Relaxed surfaces of HfZrTiSi4SbSe (Amm2)

Miller indices refer to the conventional cell with roughly a = 3.6 Å, b = 3.6 Å, c = 48.1 Å. A slab's termination, or an adsorbate's site, needn't be the most stable one. Unless it was free, the lattice is the bulk crystal's, which may come from another functional.

A (001) slab (2 Hf, 2 Sb, 2 Se, 8 Si, 2 Ti and 2 Zr atoms), relaxed in r2SCAN with the first 10 atoms held:
18
Lattice="3.6231 0 0 0 3.6315 0 0 0 36.8785" pbc="T T F"
Hf 1.812 0 12.813
Si 0 1.816 13.609
Si 1.812 1.816 15.165
Hf 0 0 15.906
Si 1.812 0 18.07
Si 0 1.816 18.06
Ti 1.812 1.816 19.983
Sb 0 0 21.162
Sb 1.812 1.816 23.063
Ti 0 0 24.238
Se 1.812 0 7.416
Zr 0 1.816 8.545
Si 0 0 10.683
Si 1.812 1.816 10.687
Si 1.812 0 26.174
Si 0 1.816 26.173
Zr 1.812 1.816 28.354
Se 0 0 29.447
